Relaxed point defects in SiZnO3 (Pnma)

Each is one defect in a periodic cell, named by the atoms that it adds and removes. Nearby atoms may have rearranged, and its site needn't be the most stable one. Unless it was free, the lattice is the bulk crystal's, which may come from another functional.

One interstitial H atom (HO72Si24Zn24, charge +1), loosely relaxed in r2SCAN+rVV10:
121
Lattice="5.5744 -8.6334 0 5.5744 8.6334 0 0 0 12.7558" pbc="T T T"
H 2.852 1.261 0.149
O 3.174 0.808 1.044
Zn 4.671 -6.473 1.083
O 6.234 -5.046 1.069
Zn 4.719 -3.585 1.089
O 6.217 -2.166 1.063
Zn 4.73 -0.724 1.063
Zn 10.24 -0.714 1.073
O 0.537 0.733 1.086
O 6.135 0.722 1.128
O 6.244 3.635 1.066
Zn 4.712 5.051 1.085
O 6.219 6.498 1.062
O 8.886 0.725 1.213
Zn 4.811 2.22 1.233
O 3.396 -5.014 1.265
O 8.945 -2.165 1.253
O 3.389 -2.109 1.25
O 3.401 3.573 1.292
Si 7.549 -5.025 2.027
Si 7.538 -2.156 2.016
Si 1.972 -2.139 2
Si 1.828 0.743 2.042
Si 7.512 0.724 2.027
Si 7.562 3.622 2.023
O 7.471 -3.593 2.889
O 1.924 -0.682 2.861
O 7.461 -0.718 2.884
O 1.892 2.159 2.897
O 7.462 2.175 2.876
O 7.488 5.066 2.879
O 4.667 -6.476 3.51
O 4.672 -3.596 3.501
O 4.656 -0.707 3.489
O 10.245 -0.717 3.506
O 4.662 2.147 3.489
O 4.676 5.036 3.5
Si 4.738 -5.034 4.379
Si 4.733 -2.155 4.369
Si 4.737 0.714 4.39
Si 10.309 0.719 4.384
Si 4.736 3.6 4.372
Si 4.739 6.476 4.375
O 6.148 -5.035 5.136
O 6.144 -2.15 5.124
O 0.581 0.716 5.123
O 6.152 0.721 5.128
O 6.146 3.59 5.123
O 6.151 6.477 5.129
O 3.408 -5.032 5.324
Zn 7.473 -3.594 5.314
O 3.41 -2.151 5.322
O 8.988 -2.163 5.326
Zn 7.478 -0.721 5.32
O 3.417 0.722 5.339
O 8.986 0.717 5.335
Zn 1.897 2.159 5.339
Zn 7.479 2.159 5.326
O 3.411 3.59 5.317
Zn 7.474 5.036 5.311
Zn 1.901 -0.72 5.36
O 2.16 2.15 7.449
Zn 3.673 3.594 7.44
O 7.733 5.035 7.449
Zn 3.669 -5.038 7.459
O 7.737 -3.609 7.454
Zn 3.675 -2.168 7.457
Zn 9.244 -2.163 7.458
O 2.162 -0.72 7.464
O 7.736 -0.727 7.455
Zn 3.676 0.716 7.463
Zn 9.24 0.716 7.463
O 7.736 2.155 7.451
O 5.001 -6.482 7.64
O 5.006 -3.609 7.649
O 5 -0.727 7.642
O 10.576 -0.72 7.646
O 5 2.157 7.639
O 4.998 5.031 7.646
Si 6.409 -6.473 8.392
Si 6.415 -3.608 8.408
Si 0.834 -0.731 8.403
Si 6.409 -0.728 8.4
Si 6.409 2.153 8.396
Si 6.409 5.03 8.4
O 6.489 -5.052 9.288
O 6.478 -2.167 9.278
O 0.905 0.72 9.285
O 6.476 0.714 9.274
O 6.476 3.59 9.274
O 6.475 6.469 9.277
O 3.686 -5.047 9.887
O 3.692 -2.172 9.889
O 9.244 -2.191 9.897
O 3.694 0.712 9.889
O 9.257 0.7 9.891
O 3.668 3.554 9.923
Si 3.613 -0.738 10.75
Si 9.2 2.148 10.749
Si 3.628 -3.611 10.761
Si 9.169 -0.746 10.753
Si 3.674 2.13 10.779
Si 3.616 5.01 10.774
O 7.785 -3.645 11.542
O 2.193 -0.711 11.499
O 7.76 -0.743 11.514
Zn 0.796 0.684 11.503
O 7.811 2.15 11.543
O 7.798 5.032 11.53
O 4.981 -6.485 11.672
Zn 6.481 -5.081 11.734
O 4.955 -3.613 11.708
Zn 6.444 -2.192 11.667
O 4.925 -0.719 11.72
O 10.497 -0.744 11.7
Zn 6.462 0.714 11.655
O 2.326 2.046 11.699
O 4.989 2.136 11.733
Zn 6.469 3.593 11.675
O 4.949 5.02 11.711
Zn 6.456 6.461 11.686

One interstitial H atom (HO72Si24Zn24, charge -1), relaxed in r2SCAN+rVV10:
121
Lattice="5.5744 -8.6334 0 5.5744 8.6334 0 0 0 12.7558" pbc="T T T"
O 6.213 -5.015 1.047
O 6.189 -2.138 1.047
O 0.645 0.718 0.954
O 6.189 3.573 1.047
O 6.212 6.45 1.046
Zn 4.716 -6.48 1.091
Zn 4.705 -3.61 1.081
Zn 4.607 -0.693 1.103
Zn 10.29 -0.717 1.091
O 6.174 0.717 1.066
Zn 4.608 2.128 1.102
Zn 4.705 5.046 1.081
O 3.353 -5.055 1.199
O 3.357 -2.201 1.189
O 8.927 -2.143 1.2
O 3.358 3.636 1.189
O 8.933 0.718 1.251
O 3.257 0.718 1.416
Si 7.545 -4.995 1.995
Si 1.971 -2.203 1.994
Si 7.527 -2.138 1.977
Si 7.516 0.717 1.996
Si 7.528 3.574 1.976
Si 1.78 0.718 2.171
O 7.471 -3.557 2.86
O 1.936 -0.847 2.926
O 7.454 -0.716 2.866
O 7.454 2.152 2.866
O 1.937 2.283 2.927
O 7.471 4.993 2.859
H 0.477 0.719 3.101
O 4.635 -6.359 3.491
O 4.676 -3.562 3.519
O 10.21 -0.836 3.49
O 4.692 -0.718 3.498
O 4.692 2.156 3.498
O 4.676 5 3.519
Si 10.481 0.719 4.207
Si 4.737 -4.993 4.401
Si 4.753 -2.134 4.393
Si 4.757 0.719 4.365
Si 4.753 3.573 4.393
Si 4.737 6.431 4.401
O 6.165 -2.134 5.146
O 6.172 0.719 5.116
O 6.165 3.572 5.146
O 6.14 -5.01 5.178
Zn 7.547 -0.711 5.22
O 9.059 0.719 5.164
Zn 7.547 2.149 5.22
O 6.141 6.447 5.178
Zn 7.479 -3.595 5.33
O 3.427 -2.14 5.342
Zn 1.893 -0.721 5.278
O 0.531 0.719 5.321
O 3.421 0.719 5.302
Zn 1.893 2.159 5.278
O 3.428 3.579 5.342
Zn 7.479 5.033 5.33
O 3.417 -4.989 5.358
O 8.991 -2.207 5.358
Zn 9.326 0.719 7.225
O 7.754 -0.708 7.391
Zn 3.672 0.719 7.431
O 7.754 2.146 7.391
Zn 3.66 -5.039 7.481
O 7.738 -3.603 7.456
Zn 3.672 -2.154 7.456
Zn 9.235 -2.157 7.481
O 2.171 -0.723 7.456
O 2.171 2.161 7.456
Zn 3.672 3.591 7.456
O 7.738 5.04 7.455
O 4.996 -3.595 7.646
O 5.011 -0.716 7.607
O 5.011 2.153 7.607
O 4.996 5.032 7.646
O 4.997 -6.465 7.653
O 10.571 -0.731 7.653
Si 6.433 -0.71 8.345
Si 6.433 2.147 8.345
Si 6.413 -6.474 8.393
Si 6.409 -3.593 8.395
Si 0.839 -0.721 8.392
Si 6.409 5.031 8.394
O 6.493 -2.139 9.236
O 6.497 0.719 9.226
O 6.492 3.577 9.235
O 6.478 -5.032 9.265
O 0.91 0.719 9.258
O 6.478 6.47 9.264
O 3.685 -5.038 9.873
O 3.703 -2.158 9.874
O 9.26 -2.16 9.873
O 3.708 0.718 9.871
O 9.266 0.718 9.895
O 3.704 3.594 9.874
Si 3.623 -3.599 10.742
Si 3.629 -0.719 10.742
Si 9.193 -0.718 10.746
Si 3.629 2.155 10.742
Si 9.193 2.153 10.746
Si 3.623 5.034 10.743
O 7.781 -3.598 11.485
O 2.215 -0.723 11.483
O 7.781 -0.721 11.505
O 2.215 2.16 11.483
O 7.781 2.157 11.505
O 7.78 5.034 11.484
O 4.944 -6.461 11.69
Zn 6.454 -5.041 11.672
O 4.952 -3.594 11.683
Zn 6.455 -2.155 11.696
O 4.938 -0.712 11.711
O 10.519 -0.735 11.69
Zn 0.889 0.719 11.684
Zn 6.455 0.718 11.695
O 4.938 2.148 11.711
Zn 6.454 3.591 11.695
O 4.952 5.031 11.683
Zn 6.454 6.478 11.671

One interstitial H atom (HO72Si24Zn24, atomic moments summing to 0.7 μB), loosely relaxed in r2SCAN+rVV10:
121
Lattice="5.5744 -8.6334 0 5.5744 8.6334 0 0 0 12.7558" pbc="T T T"
Zn 4.701 -6.475 1.04
O 6.204 -2.159 1.049
Zn 10.275 -0.723 1.041
O 0.666 0.717 0.997
O 6.215 0.717 1.044
O 6.205 3.594 1.049
O 6.206 -5.041 1.055
Zn 4.704 -3.608 1.075
Zn 4.695 -0.724 1.072
Zn 4.695 2.16 1.072
Zn 4.703 5.043 1.075
O 6.206 6.476 1.055
O 3.365 -5.046 1.227
O 3.371 -2.177 1.21
O 8.939 -2.152 1.228
O 3.37 3.613 1.21
O 3.381 0.718 1.256
O 8.96 0.718 1.265
Si 7.545 -5.019 1.986
Si 1.971 -2.179 1.986
Si 7.533 -2.151 1.993
Si 1.962 0.718 2.006
Si 7.535 0.717 1.999
Si 7.534 3.586 1.993
O 7.469 -3.588 2.862
O 1.94 -0.752 2.864
O 7.455 -0.719 2.869
O 1.94 2.187 2.864
O 7.455 2.154 2.869
O 7.469 5.023 2.862
H 0.469 0.719 3.108
O 4.612 -6.438 3.522
O 4.667 -3.585 3.513
O 10.187 -0.758 3.522
O 4.679 -0.718 3.504
O 4.679 2.155 3.503
O 4.667 5.022 3.513
Si 4.729 -5.015 4.393
Si 4.741 -2.148 4.381
Si 4.739 0.719 4.374
Si 10.302 0.719 4.352
Si 4.741 3.586 4.381
Si 4.729 6.453 4.392
O 6.151 -5.038 5.128
O 6.151 -2.158 5.14
O 6.141 0.719 5.145
O 6.15 3.595 5.14
O 6.151 6.475 5.128
O 0.538 0.719 5.191
O 3.41 -5.013 5.349
Zn 7.477 -3.6 5.316
O 8.985 -2.183 5.349
O 3.416 -2.15 5.331
Zn 1.905 -0.722 5.307
Zn 7.481 -0.721 5.296
O 3.4 0.719 5.31
O 8.971 0.719 5.308
Zn 1.905 2.16 5.307
Zn 7.48 2.159 5.296
O 3.417 3.588 5.331
Zn 7.477 5.037 5.315
O 7.738 -3.603 7.449
O 2.162 -0.718 7.441
O 7.738 -0.719 7.438
Zn 9.25 0.719 7.427
O 2.162 2.155 7.441
O 7.738 2.157 7.438
O 7.738 5.041 7.449
Zn 3.666 -5.037 7.472
Zn 3.674 -2.159 7.461
Zn 9.241 -2.159 7.472
Zn 3.672 0.719 7.461
Zn 3.674 3.597 7.461
O 5.003 -6.475 7.629
O 5.005 -3.6 7.631
O 5.003 -0.719 7.629
O 10.577 -0.72 7.63
O 5.003 2.157 7.629
O 5.005 5.037 7.631
Si 6.411 -6.475 8.388
Si 6.411 -3.598 8.393
Si 0.836 -0.72 8.388
Si 6.413 -0.719 8.386
Si 6.413 2.157 8.386
Si 6.411 5.036 8.393
O 6.479 -5.038 9.263
O 6.482 -2.157 9.259
O 0.906 0.719 9.261
O 6.48 0.719 9.259
O 6.482 3.595 9.259
O 6.478 6.477 9.263
O 3.692 -5.038 9.866
O 3.697 -2.162 9.87
O 9.267 -2.16 9.866
O 3.696 0.718 9.87
O 9.267 0.718 9.867
O 3.697 3.598 9.871
Si 3.627 -3.6 10.742
Si 3.631 -0.722 10.74
Si 9.198 -0.72 10.736
Si 3.631 2.158 10.74
Si 9.198 2.155 10.736
Si 3.627 5.036 10.742
O 7.793 -3.597 11.5
O 2.221 -0.723 11.497
O 7.795 -0.72 11.504
O 2.221 2.16 11.497
O 7.794 2.157 11.504
O 7.793 5.033 11.499
Zn 0.891 0.719 11.633
O 4.954 -6.476 11.677
Zn 6.462 -5.037 11.667
O 4.955 -3.603 11.686
Zn 6.46 -2.159 11.674
O 4.955 -0.72 11.687
O 10.529 -0.72 11.677
Zn 6.46 0.719 11.671
O 4.955 2.158 11.687
Zn 6.46 3.596 11.674
O 4.955 5.04 11.686
Zn 6.462 6.474 11.667
